Relaxed structures: amorphous Co33Fe33B28Ta6

A learned potential made each cell by melting and quenching, and DFT then relaxed it at 0 K.

A cell of the glass, with its volume free (B28Co32Fe33Ta6), relaxed in r2SCAN:
99
Lattice="9.9602 0 0 0 9.9602 0 0 0 9.9602" pbc="T T T"
Fe 4.709 9.637 0.043
Co 8.475 5.373 0.16
B 4.698 3.358 0.396
Fe 0.528 8.811 0.72
Co 8.229 3.177 0.843
Ta 1.178 6.033 0.759
Co 8.537 7.55 0.838
B 8.366 9.584 0.826
Fe 2.578 2.961 0.857
Fe 3.92 5.197 1.023
Co 3.889 7.688 1.337
Ta 0.056 1.332 1.405
Fe 2.76 0.1 1.501
Co 6.358 6.39 1.481
Co 6.521 8.739 1.718
Fe 4.686 1.734 1.802
Fe 6.252 3.921 2.018
B 2.034 8.093 2.022
Fe 7.252 1.158 2.056
B 4.686 9.472 2.129
Fe 0.405 3.628 2.307
B 2.295 4.417 2.308
Co 8.633 5.427 2.547
B 4.754 5.957 2.713
B 7.874 7.309 2.788
Co 8.776 9.153 2.762
Co 0.425 7.368 2.928
Co 2.752 6.297 2.965
Fe 2.252 2.068 3.066
B 0.929 5.417 3.139
Co 4.157 3.971 3.175
Co 1.167 9.805 3.179
Fe 8.26 2.933 3.373
Co 4.864 7.862 3.45
B 5.923 9.955 3.36
B 9.119 0.941 3.523
Fe 3.945 0.349 3.832
Co 5.727 2.135 3.936
Fe 6.424 6.051 3.971
Fe 2.58 8.259 4.309
Co 7.087 8.459 4.306
B 6.502 3.902 4.528
Fe 2.189 3.966 4.517
B 3.722 2.262 4.575
Co 9.852 4.509 4.574
B 7.961 4.863 4.604
Co 8.818 6.83 4.619
Fe 0.305 2.036 4.783
Co 3.954 5.918 4.916
Fe 7.563 0.946 4.964
B 5.479 9.429 5.01
Fe 1.422 6.24 5.207
Co 2.302 0.584 5.323
Ta 9.778 9.322 5.307
Co 4.584 3.776 5.602
Co 5.311 7.516 5.813
B 3.908 9.195 5.825
B 6.329 2.679 5.878
Co 8.207 3.271 5.878
B 7.271 7.091 5.967
Fe 4.935 1.147 6.203
Fe 6.521 5.089 6.345
B 2.666 4.895 6.371
B 0.284 7.327 6.469
B 9.139 1.567 6.611
Fe 2.899 2.5 6.626
Fe 9.007 5.694 6.658
Fe 2.047 8.353 6.714
Fe 6.93 9.215 6.691
B 8.634 7.858 6.765
Ta 0.648 3.683 6.963
Co 0.979 0.931 7.175
Co 3.778 6.468 7.283
Co 7.276 1.548 7.51
Co 3.191 0.189 7.683
Fe 5.523 3.142 7.832
Co 1.482 6.037 7.794
Co 4.871 8.64 7.809
B 5.386 5.398 7.953
Fe 8.894 9.647 8.026
B 5.52 0.722 8.221
Fe 8.092 3.871 8.297
Ta 7.25 6.888 8.378
B 1 9.293 8.417
B 1.826 2.41 8.538
Ta 3.283 4.262 8.578
B 9.727 5.323 8.606
Fe 9.837 7.503 8.612
Co 9.503 1.944 8.729
Fe 3.895 1.782 9.18
Fe 2.541 8.256 9.307
Co 6.896 9.484 9.325
B 3.002 6.342 9.368
Fe 4.936 6.905 9.38
Co 1.686 0.755 9.551
Fe 0.545 3.738 9.723
Co 6.117 4.672 9.663
Fe 6.302 2.065 9.832
B 8.16 1.076 9.879

A cell of the glass, with its volume free (B28Co34Fe33Ta6), relaxed in r2SCAN:
101
Lattice="10.0534 0 0 0 10.0534 0 0 0 10.0534" pbc="T T T"
Co 7.54 0.395 0.326
B 4.327 1.113 0.401
B 0.858 5.467 0.399
Fe 8.876 5.983 0.38
Fe 9.393 8.508 0.396
Ta 2.94 7.092 0.635
B 7.912 4.17 0.945
Fe 6.026 2.41 1.09
Fe 3.558 2.811 1.12
Fe 5.403 9.604 1.093
Fe 2.743 0.168 1.294
Fe 4.577 4.893 1.291
Co 7.311 8.047 1.333
Fe 1.015 2.11 1.402
Co 8.47 2.301 1.426
B 0.713 9.936 1.424
B 9.173 0.379 1.59
Co 1.962 4.499 1.843
Co 0.739 6.748 1.948
Co 5.278 7.027 1.933
B 1.702 8.586 2.12
B 8.824 6.956 2.163
B 4.264 1.075 2.265
Fe 9.655 4.387 2.252
Co 7.278 5.633 2.293
Fe 7.468 0.067 2.78
B 5.893 8.702 2.913
Co 9.508 8.773 2.871
Fe 7.317 3.473 3.12
B 3.585 4.179 3.1
Fe 3.191 6.373 3.12
Co 3.761 8.86 3.061
Fe 2.558 2.342 3.234
B 5.426 0.373 3.303
Fe 9.383 1.58 3.371
Fe 5.075 2.619 3.385
B 0.687 3.043 3.449
Co 1.453 0.196 3.45
Co 5.246 5.274 3.759
Fe 7.418 7.519 3.849
Co 9.31 6.045 3.913
B 5.022 7.423 3.931
Fe 1.411 7.852 4.075
Ta 1.623 4.814 4.502
B 7.454 5.316 4.538
Co 7.06 1.506 4.574
B 9.42 7.76 4.896
Fe 5.863 9.182 4.914
Ta 3.589 0.663 4.951
Co 3.709 3.416 5.104
Ta 9.018 3.547 5.093
Ta 9.421 0.01 5.331
B 1.682 9.482 5.337
Co 1.262 2.098 5.387
Fe 6.113 3.807 5.361
B 0.657 6.592 5.371
Fe 6.021 6.567 5.58
Fe 3.396 7.871 5.557
Co 5.367 1.729 6.29
Co 9.239 5.879 6.349
Co 8.046 8.05 6.316
B 7.403 4.964 6.402
Fe 3.938 5.495 6.415
B 2.312 3.929 6.587
Co 7.171 0.197 6.744
Fe 0.708 8.118 6.655
B 6.188 8.323 6.81
Fe 7.564 2.491 6.943
Co 4.609 9.486 7.005
Co 1.61 5.879 7.081
Fe 1.871 0.075 7.265
Co 9.682 1.592 7.322
Co 0.367 3.793 7.275
B 1.992 2.374 7.43
B 4.823 7.402 7.391
B 3.667 1.136 7.477
Fe 4.01 3.138 7.559
Co 6.026 4.06 7.802
Co 6.594 6.465 7.814
Co 2.979 7.612 8.044
Fe 9.333 9.398 8.037
Co 8.294 4.735 8.242
Co 8.85 7.125 8.314
B 7.959 0.921 8.456
B 0.132 5.312 8.633
Fe 5.643 1.325 8.736
Co 4.349 5.646 8.742
B 0.893 2.428 8.83
Fe 6.891 8.919 8.77
Fe 0.91 7.103 9.13
Co 2.684 1.562 9.231
Ta 2.342 4.269 9.186
Fe 3.909 9.507 9.193
Fe 7.609 2.782 9.331
B 4.828 3.763 9.524
Co 1.517 9.27 9.566
Fe 9.869 0.993 9.734
B 7.294 6.968 9.655
Co 5.292 7.533 9.704
Co 9.846 3.704 9.91
Co 6.488 5.11 9.981

A cell of the glass, with its volume free (B28Co32Fe33Ta6), relaxed in r2SCAN:
99
Lattice="9.957 0 0 0 9.957 0 0 0 9.957" pbc="T T T"
Fe 0.238 7.162 0.027
Fe 5.566 3.985 0.156
Fe 2.906 6.579 0.324
Co 8.4 8.863 0.33
B 0.356 9.343 0.291
Fe 3.171 4.053 0.422
B 7.587 0.732 0.534
B 2.758 1.947 0.591
Fe 7.678 6.621 0.776
Fe 0.955 3.185 0.876
Co 9.406 4.98 0.923
B 1.48 5.273 0.908
Fe 2.123 8.669 1.01
Co 1.192 0.946 1.228
B 4.297 2.474 1.232
Co 8.717 2.458 1.315
Fe 5.286 6.232 1.289
Co 6.161 8.826 1.412
B 3.978 7.937 1.596
Fe 6.247 1.855 1.681
Ta 4.004 0.304 2.049
Co 7.196 4.557 2.006
Co 1.007 6.73 2.216
B 8.004 8.22 2.259
Co 0.066 8.889 2.32
Co 8.069 0.344 2.452
Co 4.941 3.897 2.521
Fe 3.178 5.759 2.515
B 9.077 3.886 2.71
Fe 2.774 2.629 2.819
Co 1.064 4.414 2.781
B 1.795 0.188 2.91
Fe 0.329 2.014 3.193
Fe 9.025 5.987 3.305
Co 6.86 6.8 3.297
Co 7.654 2.602 3.446
Fe 4.787 7.794 3.406
Fe 2.485 8.176 3.437
B 6.613 8.859 3.396
B 5.082 5.711 3.569
B 0.469 7.658 4.106
Fe 5.008 2.164 4.243
Co 8.513 8.488 4.276
Co 6.745 0.608 4.387
B 4.981 9.636 4.377
B 1.689 3.577 4.469
Fe 6.592 4.439 4.49
Fe 1.525 5.868 4.546
B 3.65 6.53 4.504
Co 0.76 9.648 4.521
Fe 3.091 0.56 4.581
Co 3.703 4.441 4.562
Co 9.542 3.865 4.808
Fe 8.88 1.131 4.877
B 3.072 2.587 5.114
Co 8.014 6.327 5.466
B 1.856 7.809 5.453
Co 6.399 8.374 5.455
Fe 1.166 1.853 5.596
Fe 3.847 8.386 5.684
Co 7.026 2.513 5.836
Ta 5.522 6.076 6.079
Co 9.93 7.963 6.135
B 8.035 4.474 6.247
B 9.903 0.236 6.447
Fe 5.308 0.572 6.419
Fe 0.079 5.521 6.447
Co 2.965 6.082 6.376
Fe 4.625 3.404 6.501
Fe 1.989 3.943 6.52
Co 1.922 9.565 6.598
Co 7.858 0.093 6.731
Co 3.107 1.651 7.048
Ta 9.204 2.693 7.219
B 0.947 1.067 7.623
B 6.761 1.628 7.648
Fe 5.278 8.205 7.597
Fe 6.597 3.958 7.713
B 3.72 9.681 7.7
Ta 7.851 7.672 7.79
B 0.136 6.898 7.971
Ta 2.415 7.673 8.109
B 3.228 3.442 8.223
Fe 0.067 9.058 8.246
Co 4.065 5.23 8.353
Fe 8.685 5.262 8.353
Fe 1.265 5.04 8.708
Co 1.553 2.573 8.765
Fe 6.34 5.99 8.82
Co 6.612 9.912 8.904
Co 2.193 0.25 9.063
Ta 4.665 1.594 9.083
B 4.647 6.997 9.233
Fe 9.435 1.12 9.381
Co 7.294 2.382 9.366
B 9.206 3.439 9.432
B 6.21 7.944 9.558
Co 4.272 8.905 9.7
B 7.609 4.394 9.917

A cell of the glass, with its volume free (B28Co34Fe33Ta6), relaxed in r2SCAN:
101
Lattice="10.0289 0 0 0 10.0289 0 0 0 10.0289" pbc="T T T"
Fe 5.566 0.281 0.091
Co 7.542 1.777 0.229
Co 7.858 6.99 0.154
Co 5.366 6.162 0.294
B 7.234 5.208 0.496
B 9.707 7.78 0.465
Fe 1.821 7.418 0.756
Fe 2.097 2.269 0.922
Co 4.08 8.514 0.89
B 3.475 6.24 0.976
Co 1.341 4.672 1.168
Fe 0.567 9.8 1.195
B 3.874 0.805 1.292
Fe 6.356 8.289 1.424
Fe 9.326 5.744 1.498
Fe 9.873 2.739 1.636
Fe 7.799 3.688 1.667
Fe 3.979 4.245 1.709
B 5.961 4.573 1.748
B 7 0.28 1.773
Fe 5.667 2.248 1.91
Co 8.548 8.323 2.107
Fe 2.561 9.864 2.53
Fe 8.856 0.632 2.607
B 1.086 1.357 2.642
Fe 7.178 6.06 2.575
Fe 4.801 6.838 2.609
Co 5.165 10.007 2.649
Co 0.712 7.814 2.692
B 2.959 7.953 2.711
Co 2.49 6.07 2.766
Co 3.491 1.952 2.938
B 0.613 5.71 3.078
B 8.288 2.607 3.311
Ta 1.823 3.662 3.478
B 3.94 5.047 3.612
Co 6.476 3.729 3.697
Co 9.128 4.404 3.771
Co 6.966 1.225 3.912
B 5.091 1.801 4.044
B 9.342 8.849 3.951
Fe 9.065 6.749 4.058
B 1.816 1.105 4.174
Ta 6.91 8.441 4.248
Fe 9.957 1.989 4.317
Co 4.175 8.52 4.329
Co 5.57 5.87 4.537
B 5.391 0.133 4.707
B 7.497 5.462 4.674
Ta 1.726 8.359 4.807
Fe 4.276 3.534 4.897
Co 3.303 6.238 5.099
Co 8.749 0.223 5.229
Co 0.98 5.596 5.198
Fe 3.472 0.768 5.301
Fe 8.043 2.981 5.455
B 0.163 3.708 5.501
B 5.097 7.333 5.658
B 6.837 0.219 5.772
Co 1.861 2.641 5.757
Co 0.967 0.419 5.937
Co 9.421 8.049 5.919
Fe 5.748 1.929 6.094
Fe 6.312 4.51 6.253
B 3.54 7.807 6.283
Co 7.011 6.997 6.356
B 3.625 2.448 6.629
Fe 2.962 4.572 6.602
Fe 5.181 9.146 6.595
Ta 8.894 5.321 6.665
B 7.592 8.926 6.683
Fe 9.792 2.261 7.139
B 0.832 8.779 7.059
Fe 1.686 6.803 7.237
Co 2.762 9.26 7.341
Fe 4.712 6.166 7.378
Co 0.892 4.271 7.579
Co 9.252 9.907 7.632
Co 7.382 3.003 7.822
Co 4.811 3.526 7.775
Co 6.88 0.495 7.891
Co 4.376 1.016 7.89
B 1.213 0.471 7.956
Fe 8.867 7.559 8.161
Co 2.275 2.282 8.25
Co 6.91 5.411 8.427
B 8.479 1.44 8.562
Ta 6.227 8.047 8.679
B 5.894 2.025 8.78
B 4.209 9.231 8.774
Co 3.35 7.346 8.956
Fe 0.898 8.698 9.083
Fe 0.384 6.024 9.229
Ta 3.041 4.721 9.264
Fe 8.85 4.018 9.432
Fe 0.201 1.431 9.528
B 0.97 3.498 9.515
Co 2.669 0.207 9.671
Fe 4.143 2.344 9.909
Co 5.975 3.748 9.926
Fe 8.308 9.536 9.963
